Relaxed structures from a DFT study of interstitial O at the coincidence interface of C54 TiSi2(001) with two sheets of graphene

They can include metastable forms and reference structures, such as a clean host or a free molecule. Learned potentials proposed many of the starting structures, and made any amorphous part.

A periodic cell (1 O, 64 Si and 32 Ti atoms), relaxed in r2SCAN+rVV10:
97
Lattice="9.5415 0 0 4.7707 8.214 8.507 4.7707 -8.214 8.507" pbc="T T T"
Ti 2.477 -0.052 0.09
Ti 7.246 -0.038 0.099
Ti 1.275 -2.109 2.215
Ti 6.036 -2.111 2.23
Si 3.663 -0.783 2.205
Si 8.429 -0.781 2.222
Si 1.273 0.669 2.221
Si 6.031 0.659 2.216
Ti 3.642 1.992 2.214
Ti 8.415 1.979 2.205
Ti 2.463 -4.155 4.347
Si 4.848 -2.834 4.346
Si 9.624 -2.819 4.344
Si 2.466 -1.383 4.337
Si 7.231 -1.398 4.344
Ti 4.844 -0.058 4.34
Ti 9.617 -0.075 4.344
Si 2.46 1.275 4.344
Si 7.222 1.253 4.338
Si 9.586 2.593 4.347
Si 4.838 2.714 4.337
Ti 7.213 4.036 4.322
Ti 7.236 -4.162 4.355
Ti 11.946 4.11 4.371
O 10.216 5.08 5.408
Ti 8.486 6.046 6.441
Ti 6.045 -6.215 6.471
Ti 10.814 -6.197 6.467
Si 3.658 -4.874 6.468
Si 8.423 -4.889 6.474
Si 10.807 -3.454 6.467
Si 6.041 -3.439 6.466
Ti 3.654 -2.111 6.457
Ti 8.426 -2.118 6.464
Si 6.042 -0.782 6.462
Si 10.812 -0.792 6.467
Si 3.66 0.66 6.469
Si 8.416 0.658 6.467
Ti 10.809 1.942 6.485
Ti 6.039 1.984 6.465
Si 3.696 3.296 6.453
Si 8.4 3.274 6.49
Si 6.044 4.76 6.463
Ti 3.677 6.12 6.49
Si 11.067 4.534 6.752
Si 4.859 -6.933 8.596
Si 9.617 -6.942 8.591
Si 7.227 -5.49 8.606
Si 12.002 -5.492 8.589
Ti 4.853 -4.162 8.582
Ti 9.615 -4.164 8.596
Si 7.24 -2.841 8.58
Si 11.988 -2.806 8.568
Si 4.841 -1.391 8.572
Si 9.617 -1.399 8.592
Ti 7.228 -0.066 8.593
Ti 11.998 -0.052 8.591
Si 4.852 1.267 8.598
Si 9.604 1.254 8.608
Si 7.213 2.706 8.607
Si 12.005 2.701 8.62
Ti 4.849 4.056 8.601
Si 7.246 5.381 8.588
Si 4.876 6.838 8.605
Si 9.65 6.792 8.572
Ti 9.603 4.02 8.655
Si 12.076 5.471 8.691
Si 13.126 -3.53 10.628
Si 10.784 -4.897 10.713
Si 15.553 -4.851 10.747
Si 8.415 -3.44 10.73
Ti 6.057 -2.079 10.664
Ti 10.812 -2.115 10.718
Si 8.447 -0.765 10.712
Si 13.197 -0.761 10.698
Si 6.056 0.686 10.71
Si 10.808 0.674 10.721
Ti 8.432 2.006 10.725
Ti 13.205 1.993 10.728
Si 6.043 3.34 10.727
Si 10.82 3.332 10.746
Si 8.42 4.782 10.739
Si 13.214 4.747 10.75
Si 14.136 -2.595 12.567
Si 7.26 -1.333 12.829
Ti 14.393 0 12.833
Si 12 1.281 12.849
Si 9.617 -2.819 12.856
Si 11.966 -1.355 12.865
Ti 9.621 -0.042 12.853
Si 7.244 1.283 12.852
Si 9.618 2.723 12.857
Si 14.389 2.733 12.852
Si 10.822 -0.773 14.981
Si 15.616 -0.65 14.972
Si 8.438 0.689 14.981
Si 13.2 0.666 14.974

A periodic cell (1 O, 64 Si and 32 Ti atoms), relaxed in r2SCAN+rVV10:
97
Lattice="9.5415 0 0 4.7707 8.214 8.507 4.7707 -8.214 8.507" pbc="T T T"
Ti 2.088 -0.634 0.7
Ti 6.857 -0.561 0.691
Si 8.024 -1.311 2.828
Si 5.643 0.147 2.839
Si 10.405 0.137 2.818
Ti 3.248 1.473 2.827
Ti 8.017 1.458 2.811
Ti 5.639 -2.647 2.877
Ti 10.39 -2.638 2.875
Si 3.223 -1.29 2.923
Si 11.593 0.75 4.948
Si 4.444 2.196 4.948
Si 9.21 2.182 4.942
Ti 6.824 3.54 4.934
Ti 11.594 3.518 4.94
Ti 6.812 -4.686 4.95
Ti 11.578 -4.703 4.976
Si 9.193 -3.372 4.963
Si 4.442 -3.34 4.993
Si 6.834 -1.906 4.965
Si 11.584 -1.938 4.994
Ti 4.45 -0.57 4.977
Ti 9.216 -0.585 4.95
Si 6.838 0.753 4.955
Ti 8.012 5.573 6.908
Ti 5.635 -6.746 7.072
Ti 10.407 -6.735 7.068
Si 8.013 -5.403 7.075
Si 12.794 -5.409 7.078
Si 5.637 -3.977 7.086
Si 10.398 -3.965 7.086
Ti 8.014 -2.642 7.082
Ti 12.784 -2.642 7.091
Si 5.631 -1.313 7.085
Si 10.392 -1.301 7.085
Si 8.015 0.124 7.077
Si 12.775 0.129 7.079
Ti 5.62 1.453 7.069
Ti 10.392 1.463 7.072
Si 8.004 2.773 7.056
Si 12.773 2.79 7.063
Si 5.614 4.246 7.072
Si 10.41 4.252 7.051
Ti 12.784 5.573 7.074
O 8.016 5.578 8.841
Si 13.995 -7.475 9.195
Si 9.211 -7.425 9.181
Si 6.835 -6.039 9.199
Si 11.603 -6.016 9.196
Ti 9.209 -4.681 9.203
Ti 13.985 -4.698 9.198
Si 6.825 -3.358 9.197
Si 11.591 -3.351 9.197
Si 9.202 -1.917 9.199
Si 13.978 -1.925 9.198
Ti 6.819 -0.591 9.204
Ti 11.584 -0.574 9.198
Si 13.965 0.738 9.195
Si 9.191 0.759 9.197
Si 6.816 2.148 9.184
Si 11.573 2.198 9.195
Ti 13.942 3.5 9.197
Ti 9.169 3.574 9.207
Si 11.565 4.878 9.201
Si 14.003 6.27 9.203
Si 6.676 4.589 9.389
Si 9.352 6.563 9.397
Si 10.403 -5.412 11.322
Si 15.179 -5.418 11.318
Si 8.012 -3.971 11.324
Si 12.781 -3.976 11.304
Ti 10.39 -2.647 11.306
Ti 15.178 -2.637 11.305
Si 8.016 -1.307 11.323
Si 12.788 -1.303 11.303
Si 10.391 0.14 11.319
Si 15.166 0.132 11.323
Ti 8.008 1.457 11.333
Ti 12.78 1.471 11.317
Si 10.394 2.797 11.324
Si 15.157 2.787 11.344
Si 12.777 4.245 11.335
Si 8.033 4.223 11.427
Si 9.2 -3.357 13.441
Si 14.005 -3.387 13.383
Si 11.561 -1.89 13.385
Si 16.367 -1.921 13.442
Ti 9.203 -0.578 13.447
Ti 13.973 -0.598 13.441
Si 11.586 0.754 13.448
Si 16.353 0.741 13.453
Si 9.204 2.185 13.455
Si 13.96 2.183 13.462
Si 10.388 -1.315 15.557
Si 15.185 -1.308 15.577
Si 17.566 0.148 15.571
Si 12.795 0.166 15.564

A periodic cell (1 O, 64 Si and 32 Ti atoms), relaxed in r2SCAN+rVV10:
97
Lattice="9.5415 0 0 4.7707 8.214 8.507 4.7707 -8.214 8.507" pbc="T T T"
Ti 1.229 -2.026 2.1
Si 3.619 -0.765 2.099
Si 8.39 -0.702 2.098
Si 6.041 0.711 2.107
Si 1.221 0.751 2.107
Ti 3.669 1.938 2.104
Si 4.8 -2.756 4.218
Si 9.574 -2.754 4.223
Si 2.417 -1.323 4.229
Si 7.195 -1.318 4.222
Ti 4.814 0.007 4.221
Ti 9.574 0.005 4.232
Si 7.202 1.338 4.232
Si 2.425 1.271 4.266
Si 4.852 2.766 4.28
Si 9.588 2.758 4.254
Ti 2.448 4.151 4.331
Si 3.611 -4.818 6.347
Si 8.381 -4.801 6.324
Si 5.988 -3.381 6.337
Si 10.765 -3.373 6.342
Ti 3.612 -2.042 6.347
Si 6 -0.713 6.346
Ti 8.379 -2.039 6.35
Si 10.771 -0.706 6.355
Si 3.631 0.729 6.362
Si 8.396 0.737 6.359
Ti 6.013 2.059 6.372
Ti 10.785 2.074 6.367
Si 3.637 3.389 6.399
Si 8.386 3.409 6.369
Si 6.013 4.841 6.364
Si 10.747 4.871 6.381
Si 7.195 -5.435 8.376
Ti 7.197 -8.176 8.495
Si 4.803 -6.861 8.475
Si 9.601 -6.867 8.463
Si 11.96 -5.42 8.477
Ti 4.801 -4.072 8.475
Ti 9.572 -4.066 8.451
Si 7.138 -2.777 8.465
Si 11.938 -2.744 8.464
Si 4.783 -1.286 8.456
Si 9.563 -1.294 8.467
Ti 7.177 0.042 8.475
Ti 11.945 0.034 8.481
Si 4.797 1.376 8.49
Si 9.573 1.364 8.488
Si 7.189 2.808 8.488
Si 11.962 2.805 8.494
Ti 4.811 4.144 8.496
Ti 9.574 4.13 8.486
Si 7.198 5.474 8.486
Si 11.968 5.46 8.487
Si 4.808 6.91 8.48
Si 9.589 6.894 8.475
Si 8.353 -3.051 10.533
Ti 13.159 -6.131 10.611
Si 10.754 -4.815 10.605
Si 13.086 -3.292 10.591
Ti 10.739 -2.039 10.607
Ti 5.956 -1.914 10.597
Si 13.137 -0.666 10.602
Si 8.369 -0.566 10.618
Si 5.988 0.791 10.608
Si 10.766 0.755 10.613
Ti 8.382 2.099 10.606
Ti 13.15 2.089 10.61
Si 5.999 3.428 10.611
Si 10.767 3.416 10.605
Si 8.382 4.843 10.608
Si 13.157 4.854 10.611
Ti 10.77 6.176 10.605
Si 15.308 -4.597 10.661
O 7.514 -4.569 10.937
Ti 11.986 -4.087 12.738
Si 14.344 -2.738 12.718
Si 7.201 -1.304 12.734
Si 11.958 -1.307 12.734
Ti 9.58 0.028 12.744
Ti 14.351 0.021 12.728
Si 7.193 1.37 12.731
Si 11.967 1.358 12.727
Si 9.572 2.801 12.728
Si 14.35 2.792 12.729
Ti 7.19 4.129 12.735
Ti 11.959 4.132 12.721
Si 9.593 -2.791 12.754
Ti 10.756 2.056 14.828
Ti 8.385 -2.041 14.865
Ti 13.154 -2.034 14.86
Si 10.777 -0.706 14.865
Si 15.541 -0.69 14.854
Si 8.377 0.738 14.857
Si 13.156 0.737 14.858
Ti 15.539 2.076 14.855
Ti 16.741 0.017 16.981

A periodic cell (1 O, 64 Si and 32 Ti atoms), relaxed in r2SCAN+rVV10:
97
Lattice="9.5415 0 0 4.7707 8.214 8.507 4.7707 -8.214 8.507" pbc="T T T"
Si 3.637 -0.751 2.015
Si 8.407 -0.762 1.996
Si 1.239 0.668 1.992
Si 6.021 0.687 2.007
Si 4.832 -2.81 4.147
Si 9.582 -2.803 4.146
Si 2.44 -1.368 4.137
Si 7.222 -1.334 4.112
Ti 4.82 -0.031 4.128
Ti 9.595 -0.035 4.112
Si 2.396 1.328 4.091
Si 7.217 1.283 4.133
Si 4.819 2.743 4.133
Si 9.59 2.748 4.12
Si 10.773 -0.756 6.249
Si 3.46 0.656 6.157
Si 8.463 0.712 6.235
Ti 10.771 2.043 6.243
Ti 6.046 2.057 6.249
Si 3.617 -4.877 6.265
Si 8.4 -4.86 6.268
Si 6.004 -3.471 6.293
Si 10.776 -3.426 6.267
Ti 3.633 -2.089 6.278
Ti 8.36 -2.053 6.291
Si 5.938 -0.882 6.263
Si 3.619 3.347 6.275
Si 8.435 3.354 6.256
Si 6.026 4.824 6.265
Si 10.791 4.813 6.263
O 5.78 0.5 7.552
Si 14.039 1.441 8.252
Si 4.821 -6.937 8.387
Si 9.599 -6.924 8.392
Si 7.216 -5.497 8.393
Si 11.968 -5.497 8.393
Ti 4.819 -4.226 8.404
Ti 9.592 -4.156 8.396
Si 11.948 -2.876 8.392
Si 7.188 -2.846 8.405
Si 9.659 -1.4 8.394
Ti 11.967 -0.043 8.386
Si 9.635 1.323 8.393
Si 11.9 2.812 8.408
Si 7.275 2.873 8.408
Ti 4.841 4.055 8.388
Ti 9.599 4.1 8.399
Si 7.218 5.422 8.395
Si 11.986 5.417 8.395
Si 4.834 6.832 8.393
Si 9.597 6.851 8.398
Si 14.184 -1.631 8.503
Ti 7.376 -0.061 8.451
Ti 8.412 -6.205 10.516
Ti 13.177 -6.198 10.508
Si 6.035 -4.861 10.523
Si 10.789 -4.876 10.526
Si 8.411 -3.433 10.521
Si 13.183 -3.429 10.518
Ti 6.032 -2.073 10.522
Ti 10.8 -2.107 10.536
Si 13.176 -0.716 10.548
Si 10.797 0.683 10.532
Ti 8.399 1.999 10.512
Ti 13.189 2.008 10.504
Si 6.023 3.34 10.526
Si 10.775 3.353 10.537
Si 8.401 4.805 10.529
Si 13.174 4.79 10.522
Ti 6.016 6.127 10.527
Ti 10.787 6.125 10.518
Si 8.449 -0.792 10.587
Si 6.011 0.691 10.554
Ti 11.985 -4.135 12.649
Si 14.375 -2.804 12.646
Si 7.208 1.295 12.647
Si 11.992 1.301 12.648
Si 14.362 2.742 12.648
Ti 7.212 -4.138 12.651
Si 9.595 -2.814 12.657
Si 7.214 -1.365 12.666
Si 11.983 -1.366 12.657
Ti 9.609 -0.03 12.671
Ti 14.37 -0.036 12.674
Si 9.582 2.737 12.654
Ti 7.207 4.08 12.652
Ti 11.977 4.084 12.654
Ti 8.41 -2.089 14.78
Ti 13.183 -2.078 14.771
Si 10.795 -0.751 14.784
Si 15.562 -0.752 14.783
Si 8.398 0.676 14.779
Si 13.172 0.69 14.781
Ti 10.784 2.006 14.771
Ti 15.552 2.014 14.772
Ti 11.986 -0.033 16.904
Ti 16.755 -0.043 16.899

A periodic cell (1 O, 64 Si and 32 Ti atoms), relaxed in r2SCAN+rVV10:
97
Lattice="9.5415 0 0 4.7707 8.214 8.507 4.7707 -8.214 8.507" pbc="T T T"
Ti 2.461 0.024 0.046
Ti 7.235 -0.011 0.026
Ti 1.263 -2.034 2.177
Ti 6.021 -2.028 2.201
Si 3.648 -0.705 2.162
Si 8.421 -0.7 2.172
Si 1.263 0.744 2.17
Si 6.04 0.737 2.156
Ti 3.655 2.066 2.163
Ti 8.424 2.074 2.172
Ti 2.448 -4.087 4.295
Ti 7.22 -4.09 4.308
Si 4.834 -2.761 4.304
Si 9.615 -2.751 4.302
Si 2.461 -1.322 4.297
Si 7.229 -1.326 4.303
Ti 4.848 0.008 4.283
Ti 9.617 0.022 4.297
Si 2.461 1.33 4.28
Si 7.221 1.324 4.277
Si 4.868 2.812 4.277
Si 9.597 2.793 4.318
Ti 2.49 4.134 4.298
Ti 7.21 4.108 4.281
O 11.752 5.259 5.945
Si 10.309 4.543 6.253
Ti 6.032 -6.139 6.422
Ti 10.801 -6.1 6.426
Si 3.652 -4.799 6.422
Si 8.411 -4.815 6.424
Si 6.03 -3.378 6.427
Si 10.8 -3.378 6.42
Ti 3.645 -2.05 6.424
Ti 8.414 -2.052 6.418
Si 6.027 -0.731 6.42
Si 10.8 -0.722 6.414
Si 3.647 0.659 6.417
Si 8.403 0.692 6.419
Ti 6.024 2.009 6.419
Ti 10.793 2.002 6.419
Si 3.721 3.148 6.438
Si 6.024 4.819 6.415
Ti 8.386 6.175 6.405
Si 8.257 3.271 6.456
Si 9.614 -6.875 8.54
Si 12.007 -5.434 8.549
Ti 9.611 -4.099 8.539
Si 7.225 -2.763 8.545
Si 11.987 -2.756 8.531
Si 4.84 -1.334 8.55
Si 9.611 -1.333 8.527
Ti 7.212 0.009 8.545
Ti 11.983 0.012 8.548
Si 11.957 2.861 8.528
Ti 4.812 4.136 8.542
Si 9.628 6.846 8.535
Si 4.849 -6.859 8.551
Si 7.223 -5.417 8.556
Ti 4.844 -4.089 8.552
Si 4.818 1.334 8.554
Si 9.593 1.334 8.552
Si 7.168 2.773 8.579
Ti 9.576 4.103 8.562
Si 7.212 5.451 8.551
Si 4.873 6.924 8.574
Si 12.016 5.45 8.651
Si 13.156 -3.392 10.641
Si 8.456 -0.702 10.63
Si 6.03 -4.812 10.681
Si 10.808 -4.817 10.655
Si 8.43 -3.356 10.659
Ti 6.044 -2.035 10.671
Ti 10.802 -2.034 10.652
Si 13.187 -0.694 10.665
Si 6.034 0.749 10.67
Si 10.798 0.752 10.67
Ti 8.412 2.084 10.669
Ti 13.177 2.077 10.664
Si 6.004 3.425 10.681
Si 10.798 3.414 10.686
Si 13.187 4.846 10.703
Si 8.41 4.854 10.683
Si 14.251 -2.693 12.701
Si 7.243 -1.106 12.704
Si 9.645 -2.764 12.773
Si 11.987 -1.312 12.776
Ti 9.604 0.027 12.805
Ti 14.393 0.01 12.805
Si 7.223 1.407 12.809
Si 11.993 1.354 12.799
Si 9.609 2.795 12.803
Si 14.366 2.792 12.8
Ti 8.492 -1.968 14.927
Si 10.861 -0.672 14.913
Si 8.417 0.795 14.934
Si 13.181 0.767 14.925
Si 15.501 -0.551 14.961

A periodic cell (1 O, 64 Si and 32 Ti atoms), relaxed in r2SCAN+rVV10:
97
Lattice="9.5415 0 0 4.7707 8.214 8.507 4.7707 -8.214 8.507" pbc="T T T"
Si 8.354 -0.086 2.146
Si 5.993 1.356 2.132
Ti 5.97 -1.419 2.165
Ti 10.748 -1.428 2.19
Si 3.583 -0.078 2.174
Si 10.746 1.35 2.183
Ti 7.138 -3.455 4.296
Ti 11.907 -3.433 4.278
Si 4.768 -2.103 4.3
Si 9.522 -2.118 4.291
Si 7.16 -0.679 4.285
Si 11.92 -0.672 4.298
Ti 4.778 0.65 4.28
Ti 9.538 0.651 4.294
Si 7.156 1.973 4.286
Si 11.932 1.984 4.297
Si 4.781 3.414 4.286
Si 9.541 3.408 4.295
Ti 5.978 -5.476 6.431
Ti 10.714 -5.476 6.407
Si 8.347 -4.164 6.419
Si 13.118 -3.88 6.419
Si 5.979 -2.699 6.427
Si 10.715 -2.698 6.413
Ti 8.346 -1.398 6.419
Ti 13.117 -1.338 6.419
Si 5.967 -0.06 6.415
Si 10.726 -0.06 6.423
Si 8.347 1.368 6.42
Si 13.117 1.367 6.42
Ti 5.963 2.689 6.417
Ti 10.73 2.689 6.42
Si 8.347 4.005 6.418
Si 13.117 3.96 6.418
Si 5.993 5.442 6.428
Si 10.699 5.443 6.412
Ti 12 -7.583 8.427
Si 9.555 -6.235 8.545
Si 11.947 -4.782 8.543
Ti 9.554 -3.455 8.544
Si 7.17 -2.118 8.547
Si 11.924 -2.103 8.538
Si 14.313 -0.672 8.542
Ti 7.155 0.651 8.547
Si 14.302 1.984 8.54
Si 7.151 3.409 8.545
Ti 14.308 4.737 8.545
Si 11.913 6.067 8.548
Ti 7.172 -7.562 8.565
Si 4.831 -6.227 8.592
Si 7.17 -4.776 8.564
Ti 14.327 -3.432 8.562
Si 9.531 -0.679 8.555
Ti 11.915 0.65 8.561
Si 9.536 1.974 8.552
Si 11.91 3.414 8.554
Ti 9.539 4.742 8.552
Si 7.165 6.063 8.563
Si 4.847 7.475 8.602
Si 9.523 7.487 8.568
Ti 15.486 -1.427 10.648
Ti 8.359 -5.529 10.672
Ti 13.123 -5.516 10.675
Si 10.738 -4.195 10.666
Si 15.508 -4.188 10.681
Si 8.345 -2.75 10.674
Si 13.103 -2.747 10.665
Ti 10.722 -1.419 10.672
Si 8.34 -0.086 10.692
Si 13.111 -0.078 10.664
Si 10.701 1.356 10.708
Si 15.488 1.35 10.657
Ti 8.34 2.698 10.671
Ti 13.104 2.685 10.672
Si 10.725 4.018 10.679
Si 15.497 4.025 10.664
Si 8.361 5.467 10.683
Si 13.118 5.464 10.673
Si 16.615 -0.739 12.746
Ti 11.925 -3.473 12.795
Ti 16.697 -3.476 12.803
Si 14.297 -2.15 12.782
Si 9.55 -2.146 12.797
Si 11.939 -0.727 12.778
Ti 14.292 0.651 12.782
Si 11.909 1.979 12.8
Si 16.632 1.987 12.754
Si 9.516 3.433 12.803
Si 14.292 3.438 12.783
Ti 9.464 0.632 12.92
Ti 17.888 -1.524 14.926
Ti 13.117 -1.446 14.926
Si 10.914 -0.082 14.918
Si 15.322 -0.082 14.934
O 17.886 0.331 14.927
Si 13.118 1.398 14.927
Si 17.888 1.979 14.927

A periodic cell (64 Si and 32 Ti atoms), relaxed in r2SCAN+rVV10:
96
Lattice="9.5415 0 0 4.7707 8.214 8.507 4.7707 -8.214 8.507" pbc="T T T"
Ti 5.961 -1.405 2.165
Ti 10.732 -1.405 2.165
Si 3.577 -0.069 2.166
Si 8.347 -0.069 2.165
Si 5.96 1.371 2.166
Si 10.731 1.371 2.167
Ti 7.154 -3.452 4.294
Ti 11.924 -3.452 4.294
Si 4.769 -2.122 4.292
Si 9.539 -2.122 4.292
Si 7.153 -0.682 4.293
Si 11.923 -0.682 4.293
Ti 4.769 0.655 4.294
Ti 9.539 0.655 4.294
Si 7.154 1.985 4.292
Si 11.925 1.985 4.292
Si 4.767 3.425 4.293
Si 9.538 3.425 4.293
Ti 5.96 -5.512 6.418
Ti 10.732 -5.512 6.418
Si 8.347 -4.175 6.419
Si 13.117 -4.175 6.419
Si 5.96 -2.735 6.42
Si 10.731 -2.735 6.42
Ti 8.346 -1.405 6.418
Ti 13.117 -1.405 6.418
Si 5.962 -0.069 6.419
Si 10.733 -0.069 6.419
Si 8.346 1.371 6.42
Si 13.116 1.372 6.42
Ti 5.961 2.702 6.418
Ti 10.731 2.702 6.418
Si 8.347 4.038 6.419
Si 13.118 4.038 6.419
Si 5.96 5.479 6.42
Si 10.731 5.479 6.42
Ti 7.154 -7.559 8.547
Ti 11.925 -7.56 8.547
Si 9.54 -6.229 8.545
Si 14.31 -6.229 8.546
Si 7.153 -4.789 8.546
Si 11.923 -4.789 8.546
Ti 9.539 -3.452 8.547
Ti 14.31 -3.452 8.548
Si 7.154 -2.122 8.546
Si 11.925 -2.122 8.546
Si 9.538 -0.682 8.547
Si 14.309 -0.682 8.546
Ti 7.154 0.655 8.548
Ti 11.924 0.655 8.548
Si 9.54 1.985 8.546
Si 14.31 1.985 8.546
Si 7.153 3.425 8.547
Si 11.923 3.425 8.547
Ti 9.54 4.762 8.547
Ti 14.31 4.761 8.548
Si 7.154 6.092 8.546
Si 11.925 6.092 8.546
Si 9.538 7.532 8.547
Si 14.309 7.532 8.547
Ti 8.346 -5.512 10.671
Ti 13.117 -5.512 10.672
Si 10.733 -4.176 10.673
Si 15.504 -4.176 10.672
Si 8.346 -2.736 10.674
Si 13.116 -2.736 10.674
Ti 10.731 -1.405 10.672
Ti 15.502 -1.405 10.672
Si 8.347 -0.069 10.673
Si 13.118 -0.069 10.672
Si 10.731 1.371 10.674
Si 15.502 1.371 10.674
Ti 8.346 2.702 10.672
Ti 13.117 2.702 10.672
Si 10.733 4.038 10.673
Si 15.503 4.038 10.673
Si 8.346 5.478 10.674
Si 13.117 5.478 10.674
Ti 11.924 -3.452 12.801
Ti 16.695 -3.453 12.801
Si 9.539 -2.122 12.799
Si 14.31 -2.122 12.799
Si 11.923 -0.682 12.8
Si 16.694 -0.682 12.8
Ti 9.539 0.654 12.801
Ti 14.31 0.655 12.801
Si 11.924 1.985 12.799
Si 16.696 1.986 12.799
Si 9.537 3.425 12.8
Si 14.309 3.425 12.8
Ti 13.117 -1.405 14.925
Ti 17.887 -1.404 14.925
Si 10.733 -0.068 14.926
Si 15.503 -0.068 14.926
Si 13.116 1.371 14.927
Si 17.887 1.373 14.926

A periodic cell (48 C, 1 O, 42 Si and 21 Ti atoms), relaxed in r2SCAN+rVV10 with the first 33 atoms held:
112
Lattice="7.103 4.1253 0 -7.1453 4.1253 0 0.7723 -0.3913 22.6461" pbc="T T T"
C 6.3 3.184 16.144
C 0.373 1.12 16.191
C 2.747 1.121 16.25
C -0.817 1.809 16.179
C 1.558 1.809 16.234
C 3.932 1.809 16.219
C -0.826 3.184 16.191
C 1.55 3.184 16.238
C 3.924 3.184 16.204
C -2.015 3.872 16.206
C 0.36 3.873 16.208
C 2.735 3.872 16.236
C 5.109 3.873 16.162
C 7.485 3.872 16.178
C -2.023 5.246 16.186
C 0.351 5.247 16.192
C 5.1 5.247 16.18
C -0.837 5.934 16.155
C 1.536 5.935 16.239
C 3.912 5.934 16.238
C 1.527 7.309 16.238
C -3.199 3.184 16.254
C -4.39 3.873 16.267
C 2.726 5.246 16.253
Ti 2.7 6.632 19.547
Si 2.602 1.173 19.602
Ti 0.351 2.51 19.553
Ti 5.094 2.506 19.554
Si -1.908 3.836 19.601
Si 2.838 3.839 19.601
Si 7.571 3.85 19.591
Si 0.211 5.307 19.597
Si 4.976 5.291 19.595
Ti 0.768 0.828 1.174
Si -1.578 2.209 1.183
Si 3.171 2.211 1.181
Si -4.034 3.571 1.177
Si 0.715 3.574 1.18
Si 5.471 3.571 1.183
Ti -1.629 4.954 1.179
Ti 3.122 4.955 1.178
Si 0.775 6.339 1.178
Si -0.451 1.492 3.296
Ti -2.808 2.887 3.291
Ti 1.941 2.896 3.295
Si -5.155 4.285 3.294
Si -0.409 4.283 3.299
Si 4.341 4.277 3.295
Si -2.856 5.618 3.299
Si 1.893 5.626 3.291
Ti -0.452 7.009 3.305
Si 1.912 1.509 5.404
Ti -0.443 2.884 5.407
Ti 4.315 2.891 5.413
Si -2.763 4.281 5.413
Si 1.938 4.304 5.429
Si 6.687 4.274 5.428
Si 4.277 5.599 5.414
Ti 1.918 7.012 5.415
Si -0.461 5.61 5.453
Si 0.742 2.24 7.518
Si -3.886 2.376 7.489
Si 3.045 3.482 7.5
Si -6.303 3.672 7.497
Ti -3.986 4.99 7.545
Si -1.679 6.254 7.501
Si -1.628 3.508 7.572
Ti 5.473 4.916 7.59
Ti 0.759 4.986 7.638
Si 3.21 5.057 9.347
Si -0.302 6.887 9.358
Si 0.542 3.497 9.61
Ti 0.776 0.903 9.665
Si 3.342 2.368 9.677
Si -4.13 3.634 9.702
Ti -1.75 4.879 9.708
Si -1.539 2.23 9.767
O 1.764 2.551 10.425
Ti 5.138 3.981 10.761
C -1.944 5.183 12.74
C -1.952 6.567 12.7
C 3.996 3.131 12.837
C 6.376 4.508 12.817
C -0.759 7.255 12.764
C -1.932 2.451 12.94
C -3.128 4.505 12.892
C -0.751 4.501 12.851
C 3.99 4.507 12.914
C 0.436 5.194 12.932
C 5.178 5.198 12.872
C 0.431 6.564 12.884
C 0.46 1.075 12.957
C 2.816 2.441 13.015
C -3.119 3.134 12.979
C -0.745 3.133 12.969
C -5.502 4.507 13.002
C -4.316 5.197 12.996
C 2.8 5.198 13.034
C 2.796 6.569 13.038
C 1.607 7.254 12.997
C 0.445 2.444 13.059
C 1.631 3.13 13.109
C 1.618 4.507 13.062
Si 1.551 1.837 21.707
Si -0.861 3.167 21.707
Si 3.886 3.169 21.707
Ti -3.229 4.564 21.66
Ti 1.52 4.565 21.659
Ti 6.271 4.563 21.67
Si -0.847 5.96 21.707
Si 3.905 5.957 21.699
Si 1.49 7.297 21.698
